Relaxed point defects in SiSTe (I212121)

Each is one defect in a periodic cell, named by the atoms that it adds and removes. Nearby atoms may have rearranged, and its site needn't be the most stable one. Unless it was free, the lattice is the bulk crystal's, which may come from another functional.

One S vacancy (S15Si16Te16, charge -2), relaxed in r2SCAN+rVV10:
47
Lattice="0 11.3888 0 12.4088 0 0 6.2044 5.6944 -9.4282" pbc="T T T"
Te 7.82 5.707 -9.388
Te 7.788 11.305 -9.38
Te 17.002 14.26 -9.414
Te 13.884 5.685 -9.325
Te 10.871 14.335 -9.301
Si 6.188 12.792 -8.163
Si 6.201 7.141 -8.142
Si 12.503 12.771 -8.134
Si 12.308 7.096 -7.717
S 13.741 8.78 -7.18
S 4.985 5.705 -7.078
S 11.236 11.385 -7.065
S 7.392 14.244 -7.109
S 7.393 8.56 -7.031
S 4.968 11.394 -7.047
S 13.759 13.979 -6.961
Si 12.321 4.265 -6.485
Si 6.195 4.274 -6.004
Si 6.183 9.982 -5.952
Si 12.495 9.991 -6.002
Te 13.883 5.706 -4.907
Te 10.886 8.449 -4.783
Te 7.786 5.717 -4.737
Te 4.619 8.501 -4.679
Te 7.771 11.464 -4.721
Te 4.642 14.209 -4.702
Te 10.938 14.167 -4.721
Te 13.859 11.472 -4.514
Si 9.364 4.182 -3.485
Si 3.011 4.34 -3.515
Si 9.366 9.967 -3.465
Si 3.076 9.982 -3.358
S 8.099 2.835 -2.352
S 1.874 2.887 -2.386
S 4.286 5.694 -2.394
S 10.526 5.683 -2.407
S 8.114 8.555 -2.414
S 1.905 8.521 -2.271
S 4.311 11.412 -2.321
S 10.527 11.413 -2.332
Si 3.157 1.539 -1.256
Si 9.288 7.089 -1.342
Si 9.248 1.372 -1.23
Si 3.158 7.116 -1.219
Te 7.664 5.595 -0.189
Te 4.728 2.928 -0.015
Te 10.84 2.9 -0.003

One S vacancy (S15Si16Te16, charge -1, atomic moments summing to 0.6 μB), loosely relaxed in r2SCAN+rVV10:
47
Lattice="0 11.3888 0 12.4088 0 0 6.2044 5.6944 -9.4282" pbc="T T T"
Te 10.899 8.538 -9.391
Te 7.787 11.323 -9.363
Te 10.912 14.324 -9.402
Te 17.034 14.311 -9.405
Te 7.777 17.021 -9.394
Te 13.957 16.991 -9.414
Si 6.188 7.114 -8.156
Si 6.193 12.818 -8.144
Si 12.48 12.81 -8.131
Si 12.338 6.932 -7.89
S 13.648 8.596 -7.154
S 4.977 5.697 -7.063
S 7.384 8.551 -7.071
S 4.975 11.397 -7.057
S 11.238 11.389 -7.07
S 7.391 14.252 -7.06
S 13.659 14.182 -7.01
Si 12.354 4.469 -6.308
Si 6.185 4.282 -5.967
Si 6.183 9.969 -5.974
Si 12.464 9.951 -6.017
Te 13.98 5.792 -4.801
Te 10.906 14.278 -4.792
Te 7.735 5.772 -4.7
Te 10.905 8.435 -4.743
Te 4.631 8.474 -4.699
Te 7.764 11.454 -4.729
Te 13.92 11.468 -4.653
Te 4.652 14.17 -4.674
Si 3.048 4.293 -3.457
Si 9.331 4.258 -3.474
Si 9.342 9.949 -3.482
Si 3.084 9.973 -3.414
S 1.868 2.855 -2.357
S 8.106 2.857 -2.37
S 10.527 5.701 -2.374
S 8.128 8.545 -2.379
S 10.521 11.431 -2.417
S 4.283 5.665 -2.319
S 1.901 8.534 -2.307
S 4.293 11.4 -2.345
Si 9.278 1.398 -1.283
Si 9.315 7.106 -1.282
Si 3.108 1.466 -1.25
Si 3.124 7.13 -1.224
Te 10.838 2.905 -0.01
Te 7.749 5.596 -0.046

One Te vacancy (S16Si16Te15, charge +2), loosely relaxed in r2SCAN+rVV10:
47
Lattice="0 11.3888 0 12.4088 0 0 6.2044 5.6944 -9.4282" pbc="T T T"
Te 17.141 8.578 -9.381
Te 13.96 11.21 -9.415
Te 7.777 16.93 -9.427
Te 16.907 14.344 -9.155
Si 12.381 12.764 -8.286
Si 12.343 7.088 -8.224
Si 6.302 7.092 -8.131
S 5.09 11.128 -7.188
S 11.053 11.416 -7.228
S 13.546 14.2 -7.152
S 11.126 5.655 -7.143
S 13.503 8.553 -7.129
Si 5.395 13.236 -7.106
S 5.126 5.703 -6.953
S 7.529 8.519 -7.043
S 7.348 14.138 -6.955
Si 12.348 4.24 -6.079
Si 12.254 10.001 -6.112
Si 6.455 4.391 -5.885
Si 6.357 9.904 -5.913
Te 13.982 5.741 -4.893
Te 4.44 8.463 -4.797
Te 13.78 11.547 -4.841
Te 10.843 8.468 -4.732
Te 10.846 14.19 -4.699
Te 4.903 2.792 -4.623
Te 7.886 5.876 -4.564
Te 7.721 11.431 -4.534
Si 2.861 10.069 -3.57
Si 2.95 4.205 -3.528
Si 9.363 9.927 -3.354
Si 9.443 4.333 -3.317
S 1.964 8.431 -2.488
S 4.186 11.39 -2.514
S 1.78 2.792 -2.428
S 8.205 2.866 -2.308
Si 3.914 7.549 -2.3
S 8.16 8.509 -2.266
S 10.583 11.349 -2.296
S 4.199 5.441 -2.236
S 10.647 5.742 -2.194
Si 3.026 1.393 -1.327
Si 9.367 1.397 -1.217
Si 9.324 7.077 -1.124
Te 4.775 8.653 -0.24
Te 4.585 2.883 -0.079
Te 7.754 11.318 -0.002

One Te vacancy (S16Si16Te15, charge -2), loosely relaxed in r2SCAN+rVV10:
47
Lattice="0 11.3888 0 12.4088 0 0 6.2044 5.6944 -9.4282" pbc="T T T"
Te 17.054 8.648 -9.418
Te 7.765 17.029 -9.422
Te 17.07 14.235 -9.333
Si 6.403 12.508 -8.324
Si 12.398 7.128 -8.158
Si 6.226 7.153 -8.157
Si 12.381 12.849 -8.198
S 5.025 5.738 -7.062
S 11.195 5.698 -7.078
S 7.401 8.637 -7.128
S 13.609 8.552 -7.079
S 11.182 11.403 -7.093
S 7.386 14.234 -7.149
S 13.61 14.238 -7.075
S 4.935 11.403 -6.94
Si 6.236 4.23 -6.052
Si 12.418 4.281 -5.993
Si 6.131 9.975 -5.971
Si 12.398 9.995 -6.006
Te 13.984 11.446 -4.765
Te 4.61 14.161 -4.809
Te 7.709 5.759 -4.688
Te 13.935 5.77 -4.683
Te 10.882 8.489 -4.697
Te 7.755 11.464 -4.731
Te 10.849 14.182 -4.722
Te 4.699 8.447 -4.605
Si 3.165 4.288 -3.444
Si 9.309 4.3 -3.446
Si 3.063 9.915 -3.399
Si 9.304 9.981 -3.442
S 4.348 5.722 -2.453
S 8.104 2.859 -2.363
S 10.512 5.719 -2.358
S 8.11 8.554 -2.359
S 4.279 11.424 -2.394
S 1.903 2.924 -2.306
S 1.912 8.533 -2.291
S 10.521 11.4 -2.349
Si 3.091 1.446 -1.287
Si 9.319 1.445 -1.275
Si 9.332 7.158 -1.232
Si 2.896 6.841 -1.089
Te 4.648 8.545 -0.101
Te 4.655 2.934 -0.014
Te 7.747 5.637 -0.009
Te 7.757 11.338 -0.003

One Te vacancy (S16Si16Te15, charge +1, atomic moments summing to 0.5 μB), relaxed in r2SCAN+rVV10:
47
Lattice="0 11.3888 0 12.4088 0 0 6.2044 5.6944 -9.4282" pbc="T T T"
Te 17.104 8.554 -9.405
Te 13.975 11.28 -9.393
Te 16.903 14.465 -9.241
Si 12.332 7.042 -8.221
Si 6.308 7.111 -8.152
Si 12.379 12.781 -8.213
S 5.302 11.253 -7.517
S 11.121 11.371 -7.15
Si 5.432 13.329 -7.235
S 11.115 5.636 -7.112
S 7.547 8.54 -7.114
S 13.534 8.484 -7.149
S 13.56 14.217 -7.088
S 5.103 5.739 -6.977
S 7.36 14.245 -6.974
Si 12.342 9.944 -6.086
Si 6.313 9.963 -6.054
Si 12.36 4.263 -6.031
Si 6.402 4.433 -5.874
Te 13.969 11.453 -4.927
Te 13.993 5.766 -4.849
Te 10.851 2.816 -4.663
Te 10.891 8.455 -4.695
Te 7.803 11.464 -4.72
Te 4.856 14.177 -4.67
Te 4.737 8.41 -4.586
Te 7.814 5.89 -4.497
Si 3.01 9.982 -3.565
Si 2.899 4.172 -3.478
Si 9.329 9.945 -3.429
Si 9.403 4.337 -3.303
S 1.741 2.678 -2.478
S 4.252 11.387 -2.488
S 1.945 8.517 -2.412
S 8.156 2.881 -2.29
S 8.126 8.537 -2.315
S 10.533 11.368 -2.346
S 10.61 5.762 -2.201
Si 3.83 7.468 -2.201
S 3.897 5.339 -1.962
Si 3.037 1.36 -1.345
Si 9.316 1.385 -1.233
Si 9.314 7.143 -1.149
Te 4.582 8.538 -0.054
Te 4.573 2.846 -0.046
Te 1.558 11.229 -0.011
Te 7.705 11.269 -0.048

One Te vacancy (S16Si16Te15, charge -1, atomic moments summing to 0.6 μB), relaxed in r2SCAN+rVV10:
47
Lattice="0 11.3888 0 12.4088 0 0 6.2044 5.6944 -9.4282" pbc="T T T"
Te 17.046 8.638 -9.399
Te 10.745 14.246 -9.422
Te 17.167 14.221 -9.427
Te 7.765 17.027 -9.425
Si 6.541 12.681 -8.374
Si 6.228 7.142 -8.157
Si 12.39 7.11 -8.175
Si 12.368 12.829 -8.185
S 5.131 11.415 -7.155
S 5.017 5.713 -7.082
S 11.177 5.697 -7.083
S 13.604 8.532 -7.095
S 7.451 8.57 -7.102
S 11.187 11.378 -7.089
S 13.597 14.241 -7.102
S 7.466 14.272 -7.109
Si 6.22 4.245 -6.03
Si 12.401 4.279 -6.007
Si 6.213 9.975 -6.02
Si 12.41 9.967 -6.005
Te 13.993 11.441 -4.768
Te 7.715 5.755 -4.68
Te 13.929 5.767 -4.701
Te 4.685 8.471 -4.684
Te 10.874 8.48 -4.702
Te 7.756 11.455 -4.709
Te 4.623 14.192 -4.727
Te 10.861 14.169 -4.721
Si 3.08 4.29 -3.394
Si 9.305 4.269 -3.449
Si 3.078 9.924 -3.414
Si 9.323 9.978 -3.428
S 10.523 5.689 -2.371
S 4.284 11.401 -2.379
S 8.108 2.843 -2.35
S 1.847 2.859 -2.334
S 1.825 8.578 -2.317
S 8.128 8.551 -2.335
S 10.537 11.403 -2.344
S 4.148 5.73 -2.233
Si 3.086 1.439 -1.291
Si 9.321 1.427 -1.26
Si 9.352 7.128 -1.258
Si 2.754 7.014 -1.033
Te 4.662 2.929 -0.039
Te 7.754 5.643 -0.007
Te 7.753 11.306 -0.005

One Si vacancy (S16Si15Te16, charge -4), loosely relaxed in r2SCAN+rVV10:
47
Lattice="0 11.3888 0 12.4088 0 0 6.2044 5.6944 -9.4282" pbc="T T T"
Te 14.068 11.293 -9.383
Te 17.076 14.326 -9.41
Te 7.739 5.688 -9.342
Te 17.085 8.491 -9.324
Te 10.702 14.353 -9.345
Si 12.395 12.816 -8.264
Si 12.409 7.118 -8.163
Si 6.204 12.821 -8.086
S 13.613 14.233 -7.154
S 4.951 5.508 -7.091
S 7.491 8.764 -7.139
S 11.192 11.387 -7.148
S 11.227 5.705 -7.014
S 13.604 8.543 -7.045
S 4.991 11.456 -6.982
S 7.422 14.18 -6.981
Si 6.325 9.965 -6.055
Si 12.452 4.249 -6.003
Si 6.099 4.272 -6.026
Si 12.377 9.985 -6.016
Te 7.808 5.751 -4.862
Te 4.61 8.476 -4.899
Te 14.059 5.694 -4.754
Te 10.784 8.543 -4.744
Te 13.928 11.443 -4.721
Te 10.905 14.182 -4.694
Te 7.567 11.482 -4.46
Te 4.846 2.746 -4.444
Si 9.298 4.322 -3.481
Si 3.131 9.914 -3.508
Si 3.161 4.204 -3.381
Si 9.261 10.035 -3.395
S 8.07 2.89 -2.483
S 4.342 11.35 -2.493
S 10.576 5.708 -2.41
S 1.845 8.53 -2.449
S 1.942 2.82 -2.3
S 4.291 5.742 -2.313
S 8.122 8.502 -2.328
S 10.469 11.427 -2.317
Si 9.393 7.102 -1.283
Si 3.009 7.15 -1.287
Si 3.054 1.21 -1.232
Si 9.351 1.62 -1.228
Te 4.656 2.828 -0.057
Te 7.732 11.397 -0.065
Te 1.507 5.622 -0.003

One Si vacancy (S16Si15Te16, charge -3, atomic moments summing to 0.5 μB), loosely relaxed in r2SCAN+rVV10:
47
Lattice="0 11.3888 0 12.4088 0 0 6.2044 5.6944 -9.4282" pbc="T T T"
Te 7.394 5.937 -9.391
Te 17.416 8.285 -9.381
Te 7.745 11.316 -9.414
Te 17.032 14.325 -9.372
Si 12.414 7.114 -8.209
Si 12.401 12.811 -8.209
Si 6.206 12.821 -8.106
S 11.231 5.685 -7.085
S 13.595 8.556 -7.102
S 7.483 8.793 -7.057
S 11.169 11.399 -7.131
S 13.637 14.219 -7.135
S 4.964 5.484 -7.026
S 4.973 11.449 -7.025
S 7.449 14.185 -7.031
Si 6.135 4.222 -6.005
Si 12.459 4.262 -6.023
Si 6.291 10.013 -6.014
Si 12.366 9.971 -6.032
Te 7.805 5.713 -4.806
Te 14.092 5.712 -4.825
Te 4.606 8.511 -4.829
Te 10.739 8.522 -4.815
Te 13.901 11.432 -4.719
Te 10.926 14.195 -4.694
Te 4.863 2.71 -4.426
Te 7.532 11.516 -4.406
Si 3.074 9.919 -3.46
Si 3.179 4.227 -3.439
Si 9.349 4.321 -3.441
Si 9.241 10.009 -3.442
S 1.882 2.897 -2.382
S 4.301 5.744 -2.36
S 1.811 8.55 -2.359
S 8.117 8.498 -2.355
S 10.537 11.35 -2.398
S 8.191 2.893 -2.331
S 10.604 5.695 -2.335
S 4.223 11.352 -2.341
Si 2.923 1.329 -1.254
Si 9.489 1.508 -1.252
Si 3.027 7.127 -1.302
Si 9.378 7.115 -1.283
Te 4.593 2.831 -0.037
Te 7.773 5.629 -0.029
Te 4.61 8.607 -0.023
Te 7.811 11.389 -0.042

One interstitial S atom (S17Si16Te16, charge -2), relaxed in r2SCAN+rVV10:
49
Lattice="0 11.3888 0 12.4088 0 0 6.2044 5.6944 -9.4282" pbc="T T T"
Te 7.534 11.427 -9.389
Te 16.866 14.303 -9.407
Te 10.921 8.604 -9.336
Te 10.508 14.465 -9.012
Si 6.168 7.093 -8.164
Si 12.273 12.902 -8.18
Si 12.587 7.192 -8.12
Si 5.953 12.787 -8.063
S 4.938 5.681 -7.158
S 13.644 14.258 -7.235
S 7.359 8.545 -7.093
S 4.796 11.185 -7.123
S 11.44 5.769 -6.997
S 13.759 8.652 -7.045
S 11.203 11.412 -7.019
S 7.18 14.195 -6.999
Si 12.663 4.312 -5.955
Si 6.104 9.914 -5.997
Si 12.449 9.992 -5.966
Si 5.924 4.181 -5.836
Te 8.34 5.656 -5.362
Te 4.039 13.914 -5.342
Te 10.825 8.46 -4.807
Te 7.652 11.466 -4.775
Te 13.962 11.494 -4.674
Te 11.207 2.822 -4.553
Te 14.202 5.77 -4.644
Te 4.676 8.422 -4.574
S 5.666 4.956 -3.845
Si 3.577 4.276 -3.56
Si 9.436 4.339 -3.618
Si 9.239 9.952 -3.563
Si 3.126 10 -3.392
S 8.161 2.898 -2.557
S 8.016 8.528 -2.498
S 10.492 11.35 -2.493
S 2.179 2.988 -2.327
S 10.509 5.715 -2.32
S 1.787 8.696 -2.325
S 4.392 11.389 -2.332
S 4.123 5.889 -1.814
Si 9.341 1.473 -1.445
Si 9.211 7.13 -1.366
Si 3.202 1.465 -1.277
Si 2.874 7.326 -1.039
Te 10.926 2.9 -0.152
Te 7.534 5.72 -0.164
Te 7.824 11.408 -0.09
Te 1.573 11.387 -0.037

One interstitial S atom (S17Si16Te16, charge -1, atomic moments summing to 0.6 μB), loosely relaxed in r2SCAN+rVV10:
49
Lattice="0 11.3888 0 12.4088 0 0 6.2044 5.6944 -9.4282" pbc="T T T"
Te 10.918 8.641 -9.384
Te 16.969 14.309 -9.426
Te 7.818 17.046 -9.424
Te 7.682 11.361 -9.348
Te 10.627 14.417 -9.184
Si 6.185 7.091 -8.197
Si 12.305 12.856 -8.189
Si 12.529 7.2 -8.129
Si 6.086 12.801 -8.121
S 4.859 5.704 -7.25
S 4.888 11.256 -7.155
S 13.615 14.265 -7.235
S 7.355 8.519 -7.063
S 11.371 5.763 -7.015
S 13.696 8.644 -7.025
S 11.18 11.421 -7.022
S 7.203 14.274 -6.996
Si 5.658 4.046 -6.062
Si 12.609 4.321 -5.974
Si 6.125 9.932 -5.988
Si 12.397 9.989 -5.952
Te 3.951 13.818 -5.257
Te 8.241 5.893 -5.023
Te 10.78 8.465 -4.776
Te 14.166 5.803 -4.695
Te 4.624 8.436 -4.655
Te 7.639 11.483 -4.726
Te 11.097 2.845 -4.632
Te 13.865 11.473 -4.587
S 5.881 4.767 -4.097
Si 3.494 4.316 -3.529
Si 9.476 4.387 -3.508
Si 9.23 9.972 -3.497
Si 3.099 9.985 -3.393
S 8.188 2.917 -2.511
S 10.495 11.377 -2.457
S 8.038 8.579 -2.358
S 2.119 2.991 -2.322
S 1.803 8.63 -2.325
S 4.35 11.394 -2.341
S 10.583 5.724 -2.217
S 4.246 5.876 -2.04
Si 9.356 1.496 -1.389
Si 3.174 1.475 -1.268
Si 9.247 7.134 -1.297
Si 2.949 7.242 -1.125
Te 10.976 2.94 -0.149
Te 7.614 5.661 -0.099
Te 7.813 11.419 -0.057

One interstitial Te atom (S16Si16Te17, charge -2), loosely relaxed in r2SCAN+rVV10:
49
Lattice="0 11.3888 0 12.4088 0 0 6.2044 5.6944 -9.4282" pbc="T T T"
Te 10.918 8.603 -9.36
Te 16.869 14.335 -9.427
Te 7.825 17.027 -9.394
Te 7.588 11.491 -9.329
Te 10.595 14.536 -9.061
Si 6.186 7.068 -8.166
Si 12.283 12.91 -8.199
Si 12.596 7.201 -8.149
Si 5.934 12.815 -8.071
S 13.636 14.285 -7.257
S 4.896 5.687 -7.207
S 4.803 11.17 -7.17
S 7.365 8.523 -7.079
S 13.756 8.66 -7.062
S 11.2 11.423 -7.052
S 11.432 5.788 -7.038
S 7.157 14.219 -7.006
Si 12.633 4.324 -5.979
Si 6.108 9.923 -6.022
Si 12.44 10.004 -5.983
Si 5.798 4.104 -5.919
Te 3.98 13.84 -5.39
Te 8.456 5.756 -5.283
Te 10.808 8.446 -4.862
Te 7.646 11.465 -4.773
Te 13.919 11.526 -4.681
Te 11.188 2.814 -4.603
Te 14.14 5.731 -4.601
Te 4.615 8.471 -4.63
Si 3.428 4.122 -3.555
Si 9.511 4.36 -3.584
Te 5.819 5.136 -3.643
Si 9.246 9.938 -3.583
Si 3.094 10.038 -3.417
S 8.228 2.892 -2.549
S 8.028 8.519 -2.502
S 10.52 11.319 -2.515
S 2.062 2.88 -2.309
S 1.793 8.697 -2.348
S 4.378 11.4 -2.35
S 10.568 5.706 -2.245
S 3.982 5.765 -1.635
Si 9.397 1.454 -1.45
Si 9.236 7.135 -1.362
Si 3.182 1.432 -1.251
Si 2.898 7.399 -1.006
Te 10.998 2.882 -0.186
Te 7.585 5.718 -0.122
Te 7.846 11.415 -0.101

One interstitial Te atom (S16Si16Te17, charge -1, atomic moments summing to 0.5 μB), loosely relaxed in r2SCAN+rVV10:
49
Lattice="0 11.3888 0 12.4088 0 0 6.2044 5.6944 -9.4282" pbc="T T T"
Te 10.88 8.647 -9.367
Te 16.895 14.295 -9.415
Te 7.791 5.65 -9.333
Te 7.638 11.409 -9.248
Te 10.652 14.446 -9.187
Si 6.111 7.077 -8.153
Si 12.552 7.202 -8.195
Si 12.347 12.876 -8.23
Si 5.978 12.806 -8.059
S 17.166 5.678 -7.291
S 13.693 14.25 -7.271
S 11.424 5.714 -7.104
S 13.739 8.629 -7.094
S 4.798 11.249 -7.086
S 11.226 11.428 -7.08
S 7.274 8.482 -6.982
S 7.125 14.272 -6.98
Si 5.649 4.125 -6.015
Si 12.658 4.289 -6.015
Si 12.455 9.999 -6.015
Si 6.064 9.938 -5.937
Te 8.635 5.729 -5.304
Te 4.021 13.884 -5.116
Te 10.851 8.473 -4.847
Te 14.091 5.82 -4.673
Te 7.649 11.468 -4.739
Te 13.898 11.491 -4.654
Te 4.565 8.485 -4.558
Te 11.256 14.137 -4.629
Te 6.206 5.31 -3.929
Si 9.272 9.945 -3.57
Si 9.653 4.307 -3.549
Si 3.245 4.258 -3.406
Si 3.034 10.029 -3.345
S 8.271 2.912 -2.59
S 8.077 8.49 -2.505
S 10.535 11.327 -2.487
S 1.732 8.666 -2.284
S 4.287 11.433 -2.293
S 1.92 2.921 -2.24
S 10.653 5.694 -2.222
S 4.046 5.781 -1.917
Si 9.392 1.46 -1.44
Si 9.273 7.098 -1.361
Si 3.094 1.48 -1.206
Si 2.869 7.309 -1.048
Te 10.953 2.92 -0.151
Te 7.604 5.657 -0.168
Te 7.777 11.408 -0.175

One interstitial Si atom (S16Si17Te16, charge +4), relaxed in r2SCAN+rVV10:
49
Lattice="0 11.3888 0 12.4088 0 0 6.2044 5.6944 -9.4282" pbc="T T T"
Te 10.769 8.644 -9.413
Te 13.887 16.967 -9.409
Te 14.054 11.31 -9.326
Te 7.7 16.994 -9.336
Te 16.926 8.562 -9.238
Si 6.348 12.819 -8.32
Si 12.344 7.121 -8.177
Si 12.398 12.777 -8.172
Si 6.207 7.175 -8.096
S 5.13 11.389 -7.262
S 7.578 14.183 -7.16
S 11.088 5.715 -7.11
S 13.564 8.552 -7.11
S 11.114 11.416 -7.096
S 13.546 14.231 -7.061
S 7.492 8.491 -6.981
S 5.024 5.67 -6.594
Si 12.298 4.28 -6.059
Si 6.351 10.076 -6.097
Si 12.338 9.977 -6.048
Si 6.313 3.956 -5.931
Te 4.281 8.8 -5.098
Te 7.897 5.649 -4.77
Te 13.895 5.689 -4.752
Te 13.969 11.492 -4.826
Te 10.638 14.226 -4.796
Te 10.89 8.486 -4.68
Te 4.765 13.883 -4.656
Te 7.704 11.459 -4.588
Si 5.44 6.585 -4.521
Si 3.043 4.056 -3.691
Si 9.334 9.942 -3.401
Si 2.889 10.085 -3.286
Si 9.418 4.234 -3.139
S 4.383 5.683 -2.746
S 1.852 2.833 -2.405
S 1.795 8.481 -2.409
S 8.113 8.463 -2.375
S 10.523 11.409 -2.346
S 8.08 2.865 -2.203
S 10.63 5.711 -2.222
S 4.237 11.355 -2.244
Si 3.17 7.218 -1.362
Si 9.277 1.346 -1.202
Si 3.026 1.446 -1.212
Si 9.349 7.144 -1.188
Te 4.814 8.627 -0.187
Te 1.717 5.593 -0.129
Te 10.969 8.677 -0.033

One interstitial Si atom (S16Si17Te16, charge +3, atomic moments summing to 0.6 μB), loosely relaxed in r2SCAN+rVV10:
49
Lattice="0 11.3888 0 12.4088 0 0 6.2044 5.6944 -9.4282" pbc="T T T"
Te 14.048 11.285 -9.361
Te 13.915 16.961 -9.382
Te 16.989 8.538 -9.259
Te 7.71 17.012 -9.32
Si 6.356 12.837 -8.326
Si 12.328 7.09 -8.172
Si 12.405 12.774 -8.215
Si 6.22 7.151 -8.016
S 5.096 11.443 -7.284
S 11.098 11.419 -7.153
S 7.583 14.185 -7.158
S 11.105 5.659 -7.102
S 13.506 8.556 -7.104
S 13.584 14.209 -7.114
S 7.431 8.529 -6.881
S 5.117 5.746 -6.534
Si 12.347 4.232 -6.061
Si 6.219 10.103 -6.055
Si 12.278 9.987 -6.047
Si 6.367 3.995 -5.9
Te 4.091 8.867 -5.225
Te 8.087 5.531 -4.815
Te 13.921 5.695 -4.787
Te 10.789 8.481 -4.736
Te 13.765 11.527 -4.701
Te 4.74 13.946 -4.69
Te 10.83 14.111 -4.727
Te 7.589 11.456 -4.514
Si 5.635 6.833 -4.411
Si 3.073 4.124 -3.654
Si 9.27 9.931 -3.405
Si 2.843 10.08 -3.341
Si 9.506 4.169 -3.191
S 4.38 5.713 -2.697
S 1.85 2.862 -2.419
S 8.106 8.431 -2.354
S 1.79 8.478 -2.398
S 10.499 11.369 -2.351
S 4.193 11.358 -2.299
S 8.138 2.849 -2.217
S 10.675 5.676 -2.231
Si 3.173 7.178 -1.394
Si 9.298 1.334 -1.189
Si 3.007 1.448 -1.244
Si 9.373 7.098 -1.215
Te 4.79 8.62 -0.201
Te 1.707 5.594 -0.116
Te 10.958 8.664 -0.052
Te 4.585 2.913 -0.02

S in place of one Si atom (S17Si15Te16, charge +2), loosely relaxed in r2SCAN+rVV10:
48
Lattice="0 11.3888 0 12.4088 0 0 6.2044 5.6944 -9.4282" pbc="T T T"
Te 14.117 5.785 -9.366
Te 7.714 11.313 -9.399
Te 17.059 14.267 -9.427
Te 10.666 8.538 -9.253
Te 13.894 11.243 -9.326
Te 10.856 14.341 -9.218
S 6.198 7.115 -8.241
Si 12.43 7.15 -8.101
Si 6.172 12.788 -8.081
Si 12.434 12.801 -8.035
S 5.055 5.689 -7.176
S 7.295 8.494 -7.105
S 11.261 5.698 -7.026
S 13.646 8.562 -7.015
S 4.885 11.412 -7.022
S 11.216 11.353 -6.967
S 7.442 14.182 -7.032
S 13.688 14.267 -7.035
Si 6.302 4.323 -6.032
Si 6.049 9.926 -6.004
Si 12.467 4.279 -5.938
Si 12.438 9.932 -5.884
Te 7.913 5.882 -4.924
Te 7.825 11.273 -4.886
Te 10.875 14.101 -4.78
Te 4.671 2.936 -4.747
Te 4.609 8.379 -4.691
Te 13.975 11.498 -4.682
Te 13.917 5.805 -4.574
Te 10.962 8.397 -4.525
Si 9.186 4.148 -3.654
Si 3.219 10.066 -3.477
Si 3.13 4.349 -3.353
Si 9.296 9.873 -3.389
S 7.84 2.806 -2.67
S 4.517 11.448 -2.483
S 10.411 11.462 -2.414
S 1.98 2.814 -2.345
S 4.301 5.832 -2.269
S 8.088 8.427 -2.3
S 10.402 5.333 -2.197
S 1.975 8.881 -2.082
Si 9.163 1.604 -1.492
Si 3.197 1.314 -1.346
Si 9.243 7.045 -1.117
Si 3.12 7.182 -1.074
Te 10.854 3.361 -0.603
Te 1.492 11.008 -0.385

S in place of one Si atom (S17Si15Te16, charge +1, atomic moments summing to 0.6 μB), loosely relaxed in r2SCAN+rVV10:
48
Lattice="0 11.3888 0 12.4088 0 0 6.2044 5.6944 -9.4282" pbc="T T T"
Te 14.076 5.76 -9.398
Te 13.94 11.301 -9.395
Te 7.611 5.763 -9.276
Te 10.828 8.635 -9.307
Te 10.814 14.281 -9.341
S 6.115 7.445 -8.161
Si 12.47 7.179 -8.1
Si 6.234 12.75 -8.135
Si 12.401 12.793 -8.101
S 17.086 4.836 -7.333
S 7.416 8.806 -7.201
S 11.269 5.718 -7.064
S 4.9 11.441 -7.069
S 13.668 14.235 -7.106
S 13.687 8.583 -6.998
S 11.211 11.378 -6.984
S 7.471 14.073 -7.026
Si 6.07 4 -6.026
Si 12.483 4.28 -6.007
Si 6.129 10.057 -5.976
Si 12.452 9.976 -5.907
Te 7.602 5.751 -4.957
Te 7.862 11.426 -4.812
Te 10.85 14.235 -4.754
Te 14.097 5.707 -4.742
Te 4.7 8.497 -4.659
Te 13.986 11.504 -4.654
Te 10.922 8.442 -4.629
Te 4.855 13.991 -4.345
Si 9.18 4.327 -3.604
Si 3.198 4.216 -3.406
Si 9.309 9.924 -3.418
Si 3.109 9.998 -3.373
S 8.043 2.888 -2.453
S 10.399 5.693 -2.426
S 10.506 11.413 -2.391
S 1.918 2.855 -2.308
S 4.346 5.725 -2.337
S 1.88 8.582 -2.316
S 8.026 8.561 -2.336
S 4.285 11.338 -2.131
Si 9.328 1.535 -1.37
Si 3.105 7.132 -1.278
Si 9.209 7.116 -1.277
Si 3.085 1.454 -1.169
Te 11.039 3.176 -0.432
Te 1.497 5.619 -0.113
Te 10.985 8.6 -0.117

Te in place of one Si atom (S16Si15Te17, charge +2), loosely relaxed in r2SCAN+rVV10:
48
Lattice="0 11.3888 0 12.4088 0 0 6.2044 5.6944 -9.4282" pbc="T T T"
Te 10.924 8.625 -9.402
Te 13.922 11.272 -9.38
Te 10.892 14.31 -9.406
Te 7.974 16.878 -9.376
Te 14.232 5.8 -9.33
Te 7.82 11.287 -9.335
Te 6.017 7.124 -8.316
Si 12.512 7.176 -8.11
Si 6.204 12.765 -8.121
Si 12.417 12.805 -8.096
S 11.283 5.729 -7.096
S 13.668 14.254 -7.089
S 4.813 5.396 -6.981
S 13.682 8.594 -6.98
S 7.391 8.679 -7.01
S 4.907 11.427 -7.031
S 11.21 11.374 -7.007
S 7.42 14.183 -7.038
Si 12.447 4.273 -6.004
Si 6.219 4.19 -5.926
Si 6.09 10.016 -5.926
Si 12.429 9.966 -5.9
Te 7.741 5.865 -4.854
Te 10.799 14.143 -4.866
Te 7.813 11.392 -4.777
Te 4.625 8.44 -4.684
Te 4.608 14.138 -4.679
Te 13.885 5.746 -4.586
Te 10.877 8.429 -4.629
Te 13.918 11.484 -4.595
Si 9.17 4.207 -3.67
Si 3.099 4.275 -3.371
Si 3.084 9.948 -3.404
Si 9.326 9.941 -3.387
S 7.878 2.851 -2.627
S 10.483 11.5 -2.398
S 1.941 2.798 -2.279
S 10.404 5.458 -2.323
S 4.323 5.706 -2.321
S 1.88 8.536 -2.288
S 8.094 8.506 -2.316
S 4.386 11.335 -2.343
Si 9.224 1.633 -1.487
Si 3.234 1.409 -1.265
Si 3.114 7.116 -1.222
Si 9.257 7.089 -1.189
Te 10.888 3.453 -0.646
Te 10.923 8.552 -0.077
